Relaxed structures from a DFT study of interstitial H near the interface of SiO2 on Si0.75Ge0.25(110) strained to Si

They can include metastable forms and reference structures, such as a clean host or a free molecule. Learned potentials proposed many of the starting structures, and made any amorphous part.

A periodic cell (Ge24H7O73Si128, charge -1), relaxed in r2SCAN:
232
Lattice="10.8886 0 0 0 11.5491 0 -0.1192 0.8476 31.2664" pbc="T T T"
Si 1.418 4.105 0.526
Si 1.474 0.353 0.596
Si 7.986 6.05 0.647
Si 8.328 2.235 0.692
Si 2.868 2.26 0.721
Si 2.85 6.013 0.695
Si 1.509 7.916 0.712
Si 2.745 9.923 0.725
Si 6.798 0.431 0.759
Si 6.745 8.03 0.836
Si 8.053 9.983 0.776
Si 6.851 4.021 0.891
Si 0.012 0.346 2.533
Si 0.012 4.126 2.501
Si 9.517 6.043 2.479
Ge 0.017 7.986 2.595
Si 9.535 9.966 2.604
Si 5.438 0.297 2.677
Si 4.068 2.194 2.729
Si 9.498 2.228 2.67
Si 4.043 6.031 2.718
Si 4.046 9.961 2.69
Ge 5.443 4.125 2.777
Ge 5.393 8.001 2.771
Si 1.315 4.18 4.497
Si 8.199 6.057 4.496
Si 1.262 0.281 4.551
Si 6.79 0.325 4.599
Ge 2.642 2.21 4.608
Si 8.192 2.211 4.615
Si 2.686 6.07 4.613
Si 1.325 7.976 4.619
Ge 2.686 9.93 4.636
Ge 8.185 9.931 4.593
Si 6.858 4.135 4.67
Si 6.829 7.965 4.656
Si -0.024 0.261 6.523
Si 5.47 0.273 6.549
Ge -0.002 4.16 6.504
Si 4.093 6.065 6.517
Si 9.511 6.1 6.46
Ge 4.085 2.222 6.575
Ge 9.481 2.184 6.595
Si 5.476 4.163 6.563
Si -0.016 8 6.551
Si 5.451 7.989 6.57
Si 4.098 9.914 6.575
Si 9.518 9.908 6.575
Ge 8.137 6.073 8.422
Ge 1.354 0.277 8.482
Si 6.799 0.28 8.49
Si 2.71 2.233 8.522
Si 8.135 2.202 8.548
Si 1.344 4.122 8.489
Si 6.783 4.115 8.502
Ge 2.723 6.067 8.482
Si 1.34 8.011 8.485
Si 6.764 8.019 8.526
Si 2.747 9.885 8.51
Si 8.157 9.914 8.499
Si -0.003 4.096 10.423
Si 4.081 6.099 10.439
Ge 9.549 6.071 10.403
Si 0.021 8.03 10.44
Si 9.518 9.913 10.421
Ge 5.41 11.825 10.444
Si 4.016 2.213 10.462
Si 9.495 2.198 10.455
Ge 5.42 4.138 10.463
Si 5.439 7.997 10.481
Si 4.042 9.871 10.478
Si -0.026 11.831 10.451
Si 2.685 2.195 12.396
Si 8.136 2.201 12.368
Si 1.323 4.109 12.364
Si 6.782 4.103 12.419
Ge 2.68 6.074 12.362
Ge 8.139 6.061 12.39
Si 1.31 8.029 12.417
Si 6.748 8 12.44
Si 2.712 9.907 12.427
Ge 8.164 9.909 12.393
Si 1.349 11.813 12.372
Si 6.775 11.843 12.407
Si 4.055 2.176 14.311
Ge 9.519 2.224 14.297
Si 5.423 4.079 14.334
Si 0.009 4.157 14.31
Ge 4.098 6.074 14.344
Si 9.531 6.069 14.316
Si 5.421 11.831 14.33
Si -0.03 7.988 14.363
Si 5.43 8.038 14.402
Si 4.033 9.925 14.398
Si 9.484 9.873 14.384
Ge 0.016 11.787 14.362
Si 1.45 4.103 16.17
Ge 8.084 6.056 16.21
Si 2.767 2.168 16.266
Ge 8.201 2.197 16.317
Si 6.74 4.095 16.265
Si 2.719 6.041 16.274
Si 8.084 9.912 16.277
Si 6.757 11.83 16.265
Ge 1.3 7.979 16.374
Si 6.698 8.021 16.394
Si 2.708 9.928 16.383
Si 1.342 11.85 16.355
Si 0.189 4.194 18.092
Si 9.518 5.942 18.072
Si 4.103 2.179 18.212
Si 9.66 2.332 18.231
Si 5.427 4.109 18.216
Si 4.026 5.992 18.206
Si 9.404 9.968 18.197
Si 5.449 11.8 18.215
Si 10.668 7.975 18.272
Si -0.039 11.812 18.292
Si 5.289 7.943 18.361
Si 4.008 9.969 18.374
H 3.189 2.174 19.395
O 8.593 5.517 19.378
O 8.652 2.775 19.466
O 1.052 4.336 19.509
O 6.434 11.751 19.54
O 6.373 4.102 19.572
O 3.11 5.99 19.576
O 8.504 10.091 19.582
O 0.863 11.577 19.653
O 6.087 7.673 19.801
O 3.134 10.251 19.757
Si 7.938 4.15 19.956
Si 1.926 5.332 20.449
Si 7.404 10.862 20.476
Si 0.291 7.916 20.552
Si 1.792 10.635 20.591
O 1.025 6.54 21.037
O 1.09 9.247 21.025
H 9.858 7.951 21.206
Si 6.08 8.195 21.326
O 6.596 9.731 21.306
O 8.139 4.204 21.53
O 8.072 11.884 21.532
O 2.534 4.496 21.679
O 4.599 8.205 22
O 2.029 11.451 21.952
O 6.976 7.224 22.287
O 3.171 2.09 22.605
O 4.987 4.009 22.617
Si 3.394 3.687 22.756
Si 7.714 0.842 23.025
O 6.645 2.043 23.029
Si 8.706 4.625 22.961
O 9.18 6.182 23.029
Si 2.135 0.974 23.154
O 9.971 3.708 23.332
Si 8.102 7.319 23.465
O 0.747 1.705 23.562
Si 4.421 8.33 23.61
O 8.4 8.92 23.592
Si 6.107 3.427 23.653
O 9.074 1.262 23.763
O 7.004 11.198 23.821
O 7.397 4.382 23.91
O 3.182 9.271 23.994
Si 10.251 2.307 24.102
O 4.099 6.85 24.211
O 5.803 8.935 24.222
O 2.936 4.041 24.278
Si 7.212 9.722 24.397
O 2.681 11.767 24.481
O 0.772 10.082 24.861
O 7.835 6.959 25.043
Si 2.372 10.257 24.999
O 5.331 3.245 25.072
H 0.31 9.266 25.069
Si 3.88 3.772 25.581
O 10.2 2.618 25.696
Si 3.597 6.673 25.749
O 1.991 6.914 25.864
O 7.599 9.874 25.956
O 9.301 5.046 26.123
O 10.293 7.388 26.159
O 3.999 5.213 26.32
Si 8.856 6.595 26.253
O 3.222 2.656 26.524
O 2.857 9.989 26.527
O 4.372 7.824 26.561
H 6.797 12.207 26.627
Si 9.416 3.566 26.752
Si 0.795 7.043 26.945
O 7.889 3.091 27.042
Si 6.804 10.803 27.04
O 5.302 10.264 27.146
Si 4.081 9.242 27.289
O 8.127 6.947 27.64
O 1.314 1.238 27.736
O 0.684 5.71 27.816
Si 2.553 2.252 27.929
O 1.141 8.221 27.981
O 10.233 3.58 28.178
Si 7.224 3.284 28.525
O 7.497 10.629 28.483
O 9.863 11.902 28.529
O 1.978 3.595 28.626
O 5.643 3.019 28.712
O 9.765 9.315 28.707
Si 0.606 4.432 28.788
O 3.911 8.828 28.843
O 3.612 1.5 28.9
O 7.482 4.818 28.948
Si 0.538 12.046 28.943
Si 7.44 6.429 29.013
O 5.917 7 29.088
Si 0.433 9.119 29.108
O 1.163 10.566 29.132
Si 8.963 10.667 29.112
O 7.913 2.122 29.413
H 8.875 2.134 29.469
Si 4.737 2.234 29.822
Si 4.797 7.904 29.855
O 0.462 4.869 30.337
O 8.319 6.919 30.29
O 0.633 1.296 30.352
O 0.518 8.502 30.587
O 5.616 1.232 30.719
O 3.778 6.94 30.666
O 8.924 10.787 30.71
O 3.911 3.225 30.803
O 5.563 8.932 30.831
H 3.585 10.783 30.858
H 5.783 4.887 31.012

A periodic cell (Ge24H7O73Si128, charge -1), relaxed in r2SCAN:
232
Lattice="10.8886 0 0 0 11.5491 0 -0.1192 0.8476 31.2664" pbc="T T T"
O 7.82 1.086 0.404
Si 1.468 4.104 0.521
Si 1.458 0.347 0.614
Si 8.626 2.547 0.595
Si 7.976 5.993 0.631
Si 6.64 0.033 0.676
Si 2.887 2.222 0.713
Si 2.848 6.023 0.693
Si 1.478 7.91 0.69
Si 2.714 9.908 0.727
Si 8.056 9.76 0.808
Si 6.85 4.014 0.911
Si 6.712 7.904 0.874
Si -0.01 0.356 2.533
Si 0.088 4.166 2.518
Si 9.517 6.033 2.464
Ge 0.012 7.981 2.591
Si 9.528 9.955 2.619
Si 5.404 0.295 2.673
Si 4.051 2.198 2.734
Si 9.568 2.304 2.687
Si 4.029 6.028 2.726
Si 4.031 9.943 2.686
Ge 5.429 4.12 2.783
Ge 5.384 7.984 2.809
Si 1.25 0.277 4.546
Si 1.337 4.201 4.528
Si 8.207 6.044 4.49
Si 6.79 0.315 4.576
Ge 2.631 2.209 4.616
Si 8.19 2.206 4.59
Si 2.702 6.079 4.637
Si 1.323 7.971 4.617
Ge 2.678 9.927 4.638
Ge 8.179 9.919 4.601
Si 6.856 4.13 4.668
Si 6.834 7.95 4.676
Si 5.473 0.275 6.534
Si 10.862 0.26 6.522
Ge -0.006 4.157 6.512
Si 4.105 6.071 6.533
Si 9.51 6.097 6.462
Si -0.019 7.999 6.549
Ge 4.085 2.221 6.574
Ge 9.473 2.179 6.581
Si 5.478 4.162 6.564
Si 5.459 7.992 6.588
Si 4.101 9.914 6.573
Si 9.516 9.907 6.58
Ge 8.137 6.073 8.425
Ge 1.354 0.277 8.481
Si 6.799 0.282 8.483
Si 2.712 2.232 8.523
Si 8.138 2.204 8.542
Si 1.341 4.119 8.495
Si 6.783 4.115 8.504
Ge 2.721 6.066 8.487
Si 1.339 8.011 8.483
Si 6.769 8.022 8.539
Si 2.747 9.885 8.508
Si 8.158 9.917 8.506
Si -0.003 4.096 10.428
Si 4.079 6.099 10.443
Ge 9.55 6.071 10.407
Si 0.021 8.032 10.441
Si 9.52 9.916 10.426
Ge 5.41 11.825 10.44
Si -0.024 0.283 10.453
Si 4.016 2.213 10.464
Si 9.495 2.198 10.452
Ge 5.42 4.138 10.464
Si 5.438 7.998 10.488
Si 4.041 9.872 10.478
Si 2.685 2.197 12.399
Si 8.135 2.202 12.366
Si 1.323 4.111 12.368
Si 6.782 4.105 12.421
Ge 2.679 6.077 12.366
Ge 8.139 6.063 12.394
Si 1.309 8.032 12.419
Si 6.748 8.002 12.446
Si 2.712 9.909 12.428
Ge 8.164 9.911 12.397
Si 1.349 11.815 12.374
Si 6.774 11.845 12.406
Si 4.055 2.18 14.313
Ge 9.517 2.227 14.296
Si 5.423 4.083 14.336
Si 0.008 4.16 14.313
Ge 4.098 6.078 14.346
Si 9.53 6.072 14.321
Si 5.42 11.834 14.331
Si -0.031 7.992 14.366
Si 5.429 8.042 14.406
Si 4.032 9.928 14.399
Si 9.483 9.877 14.389
Ge 0.015 11.791 14.363
Si 1.45 4.109 16.172
Ge 8.081 6.062 16.214
Si 2.768 2.174 16.268
Ge 8.199 2.203 16.315
Si 6.737 4.101 16.27
Si 2.719 6.047 16.275
Si 8.082 9.919 16.282
Si 6.754 11.836 16.268
Ge 1.298 7.985 16.379
Si 6.696 8.027 16.398
Si 2.707 9.933 16.385
Si 1.343 11.856 16.355
Si 0.185 4.202 18.091
Si 9.513 5.948 18.077
Si 4.102 2.187 18.217
Si 9.659 2.338 18.228
Si 5.426 4.117 18.223
Si 4.026 6.002 18.207
Si 9.402 9.979 18.203
Si 5.45 11.809 18.22
Si 10.661 7.983 18.275
Si -0.039 11.819 18.289
Si 5.288 7.953 18.365
Si 4.007 9.979 18.378
H 3.185 2.18 19.397
O 8.595 5.519 19.387
O 8.647 2.776 19.461
O 1.048 4.346 19.507
O 6.434 11.762 19.545
O 6.372 4.11 19.579
O 3.101 6.007 19.572
O 8.511 10.114 19.593
O 0.862 11.586 19.651
O 6.085 7.688 19.806
O 3.132 10.261 19.76
Si 7.939 4.151 19.962
Si 1.921 5.344 20.445
Si 7.406 10.88 20.486
Si 0.286 7.926 20.554
Si 1.788 10.645 20.593
O 1.019 6.549 21.037
O 1.087 9.256 21.026
H 9.854 7.962 21.21
Si 6.082 8.209 21.332
O 6.602 9.743 21.313
O 8.148 4.189 21.535
O 8.066 11.903 21.546
O 2.534 4.507 21.67
O 4.603 8.221 22.009
O 2.02 11.462 21.954
O 6.976 7.235 22.289
O 3.158 2.102 22.603
O 4.98 4.012 22.62
Si 3.386 3.698 22.752
Si 7.709 0.851 23.045
Si 8.7 4.623 22.969
O 9.172 6.181 23.03
O 6.621 2.036 23.056
Si 2.124 0.986 23.155
O 9.97 3.722 23.36
Si 8.095 7.315 23.475
O 0.737 1.712 23.568
Si 4.429 8.343 23.619
O 8.407 8.912 23.62
Si 6.092 3.431 23.665
O 9.063 1.285 23.785
O 7.02 11.194 23.838
O 7.387 4.379 23.911
O 3.19 9.285 24
Si 10.248 2.319 24.126
O 4.112 6.865 24.225
O 5.81 8.941 24.237
O 2.92 4.062 24.268
Si 7.221 9.721 24.42
O 2.676 11.781 24.48
O 0.768 10.091 24.835
O 7.812 6.933 25.042
H 0.314 9.262 25.003
Si 2.366 10.271 24.993
O 5.308 3.267 25.083
Si 3.85 3.79 25.58
O 10.215 2.625 25.72
Si 3.581 6.692 25.753
O 1.975 6.951 25.826
O 7.596 9.876 25.983
O 10.275 7.329 26.134
O 9.199 5.002 26.2
O 3.961 5.227 26.327
Si 8.823 6.571 26.264
O 3.173 2.67 26.508
O 2.834 10.016 26.527
O 4.334 7.839 26.592
H 6.778 12.212 26.612
Si 9.43 3.525 26.819
Si 0.787 7.047 26.919
Si 6.784 10.816 27.045
O 5.283 10.274 27.139
O 7.96 2.936 27.182
Si 4.051 9.269 27.299
O 8.114 7.018 27.634
O 1.235 1.288 27.749
O 0.751 5.711 27.79
Si 2.517 2.253 27.918
O 1.105 8.244 27.945
O 10.287 3.607 28.206
O 7.454 10.674 28.508
Si 7.285 3.288 28.636
O 9.783 11.944 28.595
O 2.021 3.6 28.666
O 9.734 9.332 28.664
O 3.58 1.444 28.834
O 5.742 2.813 28.789
Si 0.656 4.459 28.796
O 7.297 4.889 28.809
O 3.873 8.896 28.864
Si 7.381 6.482 28.972
Si 0.469 12.089 28.962
O 5.884 7.105 29.06
Si 0.402 9.144 29.075
O 1.105 10.603 29.109
Si 8.928 10.662 29.126
H 8.114 2.606 29.605
Si 4.726 2.061 29.804
Si 4.758 7.957 29.861
O 0.529 4.942 30.329
O 8.275 6.894 30.268
O 0.617 1.307 30.38
O 5.494 0.915 30.645
O 3.756 6.958 30.65
O 0.501 8.517 30.554
O 8.901 10.678 30.73
O 3.975 3.062 30.832
H 3.533 10.763 30.846
O 5.519 8.938 30.889
H 5.814 4.821 31.004

A periodic cell (Ge24H7O73Si128, net moment 1 μB), relaxed in r2SCAN:
232
Lattice="10.8886 0 0 0 11.5491 0 -0.1192 0.8476 31.2664" pbc="T T T"
O 7.64 1.12 0.375
Si 1.501 4.085 0.516
Si 1.477 0.328 0.606
Si 7.97 6.024 0.6
Si 2.913 2.196 0.716
Si 2.85 6.029 0.667
Si 1.452 7.895 0.667
Si 2.705 9.877 0.712
Si 6.559 11.508 0.722
Si 8.351 2.526 0.794
Si 8.073 9.77 0.806
Si 6.712 4.131 0.881
Si 6.706 7.933 0.853
Si 0.018 0.303 2.524
Si 0.099 4.167 2.508
Si 9.501 6.021 2.454
Ge 0.011 7.955 2.584
Si 9.53 9.928 2.622
Si 5.372 0.254 2.716
Si 4.04 2.17 2.749
Si 9.622 2.264 2.695
Si 4.015 6.033 2.713
Si 4.006 9.904 2.683
Ge 5.392 4.109 2.821
Ge 5.396 7.969 2.805
Si 1.336 4.186 4.532
Si 8.207 6.038 4.491
Si 1.255 0.257 4.554
Si 6.789 0.29 4.587
Ge 2.628 2.194 4.631
Si 8.176 2.196 4.573
Si 2.699 6.067 4.634
Si 1.309 7.948 4.618
Ge 2.669 9.897 4.639
Ge 8.184 9.902 4.605
Si 6.857 4.128 4.671
Si 6.831 7.939 4.679
Si 10.861 0.242 6.523
Si 5.47 0.26 6.544
Ge -0.008 4.149 6.513
Si 4.103 6.057 6.531
Si 9.505 6.085 6.466
Ge 4.084 2.207 6.584
Ge 9.478 2.168 6.561
Si 5.475 4.148 6.567
Si -0.021 7.982 6.555
Si 5.456 7.978 6.589
Si 4.097 9.899 6.571
Si 9.515 9.891 6.585
Ge 8.134 6.062 8.429
Ge 1.353 0.266 8.483
Si 6.796 0.268 8.488
Si 2.709 2.221 8.53
Si 8.132 2.191 8.524
Si 1.344 4.11 8.495
Si 6.782 4.104 8.505
Ge 2.722 6.056 8.487
Si 1.341 7.999 8.485
Si 6.765 8.01 8.54
Si 2.747 9.874 8.508
Si 8.156 9.904 8.507
Si 9.496 2.19 10.436
Si -0.004 4.088 10.425
Si 4.08 6.09 10.443
Ge 9.55 6.063 10.407
Si 0.021 8.023 10.441
Si 9.52 9.905 10.426
Ge 5.409 11.816 10.445
Si 4.017 2.204 10.467
Ge 5.419 4.129 10.467
Si 5.437 7.989 10.489
Si 4.041 9.864 10.477
Si -0.026 11.822 10.452
Si 2.684 2.19 12.4
Si 8.135 2.195 12.353
Si 1.325 4.105 12.366
Si 6.784 4.098 12.421
Ge 2.68 6.069 12.365
Ge 8.139 6.056 12.393
Si 1.31 8.024 12.418
Si 6.749 7.996 12.445
Si 2.712 9.902 12.426
Ge 8.165 9.904 12.396
Si 1.35 11.809 12.372
Si 6.777 11.838 12.407
Si 4.057 2.175 14.312
Ge 9.52 2.221 14.283
Si 5.425 4.077 14.337
Si 0.01 4.155 14.309
Ge 4.101 6.072 14.343
Si 9.532 6.067 14.318
Si 5.421 11.829 14.33
Si -0.029 7.986 14.364
Si 5.43 8.037 14.404
Si 4.034 9.923 14.396
Si 9.487 9.871 14.386
Ge 0.016 11.786 14.359
Si 1.453 4.104 16.168
Ge 8.084 6.056 16.211
Si 2.771 2.17 16.267
Ge 8.201 2.199 16.303
Si 6.74 4.096 16.271
Si 2.722 6.042 16.271
Si 8.084 9.915 16.276
Si 6.757 11.832 16.263
Si 1.346 11.852 16.35
Ge 1.301 7.979 16.375
Si 6.7 8.022 16.395
Si 2.708 9.928 16.38
Si 0.189 4.2 18.09
Si 9.517 5.946 18.074
Si 4.104 2.182 18.217
Si 9.663 2.334 18.216
Si 5.428 4.113 18.229
Si 4.029 5.999 18.205
Si 9.406 9.975 18.195
Si 5.451 11.805 18.217
Si 10.665 7.98 18.272
Si -0.036 11.816 18.284
Si 5.291 7.949 18.362
Si 4.009 9.974 18.373
H 3.183 2.171 19.393
O 8.639 2.769 19.438
O 8.593 5.515 19.378
O 1.051 4.345 19.505
O 6.436 11.755 19.54
O 6.373 4.108 19.586
O 3.098 6.013 19.564
O 8.513 10.108 19.582
O 0.865 11.585 19.644
O 6.089 7.686 19.802
O 3.132 10.254 19.753
Si 7.944 4.144 19.954
Si 1.92 5.349 20.441
Si 7.411 10.875 20.478
Si 0.286 7.929 20.553
Si 1.791 10.645 20.587
O 1.016 6.551 21.035
O 1.086 9.259 21.026
H 9.851 7.968 21.203
Si 6.088 8.208 21.328
O 6.613 9.74 21.312
O 8.182 4.173 21.525
O 8.075 11.903 21.533
O 2.539 4.519 21.668
O 2.03 11.467 21.945
O 4.608 8.223 22.006
O 6.978 7.234 22.289
O 3.162 2.114 22.594
O 4.989 4.02 22.613
Si 3.394 3.708 22.745
Si 7.714 0.854 23.029
O 6.623 2.036 23.041
Si 8.718 4.623 22.959
O 9.181 6.183 23.021
Si 2.132 0.994 23.142
O 9.989 3.735 23.377
Si 8.099 7.309 23.471
O 0.744 1.713 23.564
Si 6.104 3.434 23.649
Si 4.434 8.351 23.614
O 8.412 8.905 23.634
O 9.065 1.295 23.772
O 7.031 11.196 23.827
O 7.401 4.377 23.896
O 3.19 9.289 23.993
Si 10.255 2.318 24.119
O 4.119 6.877 24.232
O 5.81 8.949 24.239
O 2.937 4.072 24.266
Si 7.224 9.726 24.416
O 2.689 11.794 24.471
O 0.769 10.109 24.819
H 0.328 9.26 24.898
O 7.818 6.911 25.038
Si 2.368 10.285 24.974
O 5.33 3.276 25.077
Si 3.875 3.807 25.57
O 10.217 2.604 25.722
Si 3.595 6.703 25.76
O 1.988 6.945 25.847
O 7.586 9.894 25.984
O 10.286 7.286 26.124
O 9.175 4.973 26.239
O 3.987 5.239 26.328
Si 8.827 6.551 26.255
O 3.203 2.694 26.514
O 2.829 10.036 26.513
O 4.334 7.855 26.608
H 6.738 12.239 26.554
Si 9.459 3.499 26.836
Si 0.793 7.055 26.927
Si 6.769 10.855 27.019
O 5.278 10.294 27.159
O 8.021 2.889 27.291
Si 4.04 9.294 27.291
O 8.135 7.041 27.623
O 1.273 1.317 27.77
Si 2.56 2.278 27.924
O 0.781 5.753 27.86
O 1.072 8.288 27.923
O 10.354 3.6 28.198
O 7.448 10.767 28.487
O 9.795 12.001 28.585
Si 7.345 3.35 28.704
O 2.078 3.623 28.694
O 7.132 4.944 28.719
O 9.705 9.383 28.67
O 3.629 1.458 28.824
Si 0.697 4.462 28.807
O 5.899 2.678 28.94
Si 7.355 6.52 28.931
O 3.838 8.938 28.862
Si 0.479 12.121 28.963
O 5.898 7.214 29.055
Si 0.375 9.173 29.063
O 1.09 10.627 29.126
Si 8.918 10.731 29.107
H 8.302 2.999 29.75
Si 4.76 1.986 29.849
Si 4.74 8.018 29.852
O 8.275 6.828 30.246
O 0.613 1.333 30.391
O 0.501 4.868 30.364
O 0.47 8.52 30.536
O 3.769 6.98 30.638
O 8.882 10.767 30.716
O 5.403 12.323 30.709
H 3.504 10.719 30.821
O 4.03 3.018 30.867
O 5.484 8.994 30.903
H 5.721 4.869 30.953

A periodic cell (Ge24H7O73Si128, charge +1), relaxed in r2SCAN:
232
Lattice="10.8886 0 0 0 11.5491 0 -0.1192 0.8476 31.2664" pbc="T T T"
Si 1.511 4.093 0.57
Si 7.971 6.061 0.638
Si 1.445 7.905 0.631
Si 1.506 0.338 0.677
Si 7.944 2.145 0.698
Si 2.846 6.038 0.698
Si 2.721 9.883 0.71
Si 2.924 2.213 0.785
Si 6.704 8.013 0.829
Si 8.054 9.927 0.848
Si 6.622 0.209 0.885
Si 6.689 4.12 0.852
Si 0.005 0.3 2.54
Si 9.501 2.197 2.501
Si 0.021 4.114 2.474
Si 9.496 6.017 2.47
Ge 0.018 7.941 2.568
Si 9.546 9.915 2.636
Si 4.013 6.054 2.728
Si 3.983 9.901 2.702
Si 5.336 0.246 2.805
Si 4.046 2.185 2.807
Ge 5.394 4.13 2.817
Ge 5.391 7.992 2.787
Si 8.153 2.193 4.493
Si 1.283 4.158 4.508
Si 8.2 6.043 4.501
Si 1.243 0.266 4.569
Si 6.783 0.285 4.633
Si 2.664 6.045 4.625
Si 1.296 7.94 4.617
Ge 2.643 9.894 4.648
Ge 8.183 9.9 4.614
Ge 2.611 2.199 4.662
Si 6.851 4.132 4.667
Si 6.821 7.944 4.67
Si 10.847 0.244 6.528
Ge 9.463 2.17 6.501
Ge -0.025 4.15 6.509
Si 4.079 6.042 6.522
Si 9.492 6.087 6.476
Si 5.454 0.254 6.574
Ge 4.077 2.207 6.605
Si 5.467 4.145 6.567
Si 5.433 7.969 6.575
Si 10.858 7.978 6.558
Si 4.081 9.895 6.574
Si 9.509 9.888 6.593
Ge 8.121 6.061 8.435
Ge 1.344 0.267 8.486
Si 6.788 0.264 8.504
Si 2.699 2.22 8.544
Si 8.12 2.189 8.485
Si 1.333 4.107 8.492
Si 6.772 4.102 8.505
Ge 2.714 6.05 8.488
Si 1.335 7.995 8.485
Si 6.747 8.004 8.531
Si 2.735 9.873 8.511
Si 8.142 9.897 8.509
Si 9.488 2.187 10.406
Si -0.014 4.086 10.42
Si 4.075 6.085 10.443
Ge 9.542 6.062 10.409
Si 0.015 8.019 10.441
Si 9.512 9.9 10.424
Si 4.011 2.202 10.478
Ge 5.415 4.125 10.471
Si 5.427 7.987 10.486
Si 4.034 9.863 10.479
Si -0.036 11.82 10.451
Ge 5.403 11.815 10.458
Si 8.133 2.192 12.335
Si 2.678 2.189 12.407
Si 1.318 4.102 12.361
Si 6.783 4.095 12.424
Ge 2.675 6.065 12.365
Ge 8.134 6.054 12.395
Si 1.308 8.02 12.417
Si 6.745 7.994 12.441
Si 2.706 9.901 12.428
Ge 8.162 9.9 12.396
Si 1.344 11.807 12.372
Si 6.776 11.835 12.413
Si 4.058 2.174 14.316
Ge 9.52 2.218 14.266
Si 5.426 4.074 14.344
Si 0.008 4.153 14.306
Ge 4.102 6.068 14.342
Si 9.53 6.065 14.318
Si 5.419 11.827 14.334
Si -0.028 7.982 14.365
Si 5.426 8.035 14.4
Si 4.032 9.922 14.398
Si 9.487 9.868 14.384
Ge 0.016 11.784 14.362
Si 1.46 4.102 16.161
Ge 8.078 6.058 16.207
Si 2.78 2.171 16.275
Ge 8.198 2.194 16.284
Si 6.74 4.094 16.282
Si 2.732 6.037 16.276
Si 8.079 9.912 16.269
Si 6.752 11.828 16.269
Si 1.357 11.851 16.35
Ge 1.314 7.975 16.37
Si 6.693 8.022 16.393
Si 2.715 9.926 16.389
Si 0.186 4.198 18.072
Si 9.52 5.947 18.06
Si 4.112 2.186 18.231
Si 9.666 2.328 18.188
Si 4.037 5.995 18.218
Si 9.417 9.973 18.174
Si 5.45 11.803 18.231
Si 5.444 4.113 18.255
Si 10.672 7.979 18.256
Si -0.032 11.816 18.275
Si 5.293 7.951 18.37
Si 4.001 9.975 18.397
H 3.185 2.174 19.404
O 8.63 2.756 19.403
O 8.602 5.514 19.369
O 1.04 4.345 19.495
O 6.388 4.113 19.62
O 3.1 6.002 19.575
O 8.533 10.105 19.569
O 6.443 11.749 19.551
O 0.848 11.586 19.655
O 6.12 7.693 19.799
O 3.114 10.255 19.778
Si 7.97 4.136 19.943
Si 1.907 5.346 20.432
Si 0.272 7.923 20.538
Si 7.44 10.874 20.466
Si 1.764 10.642 20.598
O 1.008 6.551 21.028
O 1.052 9.259 21.049
H 9.833 7.95 21.184
Si 6.124 8.214 21.321
O 6.665 9.739 21.326
O 8.295 4.142 21.505
O 8.121 11.902 21.518
O 2.502 4.506 21.669
O 4.64 8.243 21.993
O 1.961 11.45 21.984
O 6.997 7.242 22.307
O 3.131 2.1 22.598
O 4.968 4.002 22.57
Si 3.374 3.697 22.725
Si 7.725 0.857 22.998
O 6.637 2.041 22.993
Si 8.745 4.628 22.952
O 9.201 6.189 23.041
Si 2.113 0.986 23.166
O 9.99 3.752 23.476
Si 8.107 7.299 23.496
O 0.734 1.701 23.644
Si 6.106 3.438 23.589
Si 4.457 8.355 23.595
O 8.43 8.893 23.692
O 9.054 1.296 23.79
O 7.388 4.399 23.832
O 7.035 11.198 23.792
O 3.216 9.298 23.98
Si 10.238 2.314 24.169
O 4.136 6.878 24.201
H 0.387 9.659 24.191
O 2.95 4.066 24.259
O 5.82 8.956 24.255
Si 7.227 9.743 24.413
O 2.686 11.779 24.488
O 5.365 3.282 25.037
O 0.823 9.912 25.009
Si 2.406 10.26 24.997
O 7.801 6.867 25.054
Si 3.918 3.816 25.538
Si 3.62 6.705 25.729
O 10.162 2.551 25.793
O 2.018 6.97 25.832
O 7.56 9.978 25.987
O 10.277 7.067 26.121
O 4.018 5.244 26.302
Si 8.773 6.471 26.284
H 6.486 0.723 26.431
O 8.947 4.852 26.355
O 3.281 2.7 26.509
O 2.902 10.052 26.533
O 4.383 7.849 26.569
Si 9.521 3.48 26.945
Si 0.81 7.072 26.891
Si 6.697 10.932 26.979
Si 4.061 9.241 27.319
O 5.324 10.217 27.343
O 8.123 7.048 27.643
O 1.381 1.39 27.823
O 8.328 2.654 27.759
O 0.956 8.383 27.82
Si 2.696 2.343 27.949
O 0.953 5.858 27.936
O 10.562 3.665 28.169
H 9.299 1.403 28.322
O 7.485 11.084 28.401
O 9.836 12.133 28.578
O 2.237 3.692 28.719
O 9.648 9.505 28.663
O 3.764 1.513 28.841
Si 0.863 4.542 28.831
O 7.461 4.905 28.871
O 3.8 8.793 28.859
Si 7.513 3.321 29.046
Si 7.424 6.513 28.992
Si 0.325 9.208 29.024
Si 0.615 12.204 29.013
O 5.993 2.802 29.075
O 5.899 7.059 29.083
O 1.033 10.671 29.09
Si 8.852 10.804 29.131
Si 4.832 2.063 29.929
Si 4.759 7.93 29.854
O 8.31 6.955 30.286
O 0.637 1.368 30.438
O 8.355 2.883 30.364
O 0.571 4.875 30.381
O 0.452 8.558 30.486
O 3.802 6.936 30.698
O 8.838 10.939 30.708
O 5.535 0.897 30.794
O 5.542 8.975 30.811
H 3.534 10.76 30.822
O 4.025 3.054 30.918
H 5.635 4.991 30.966
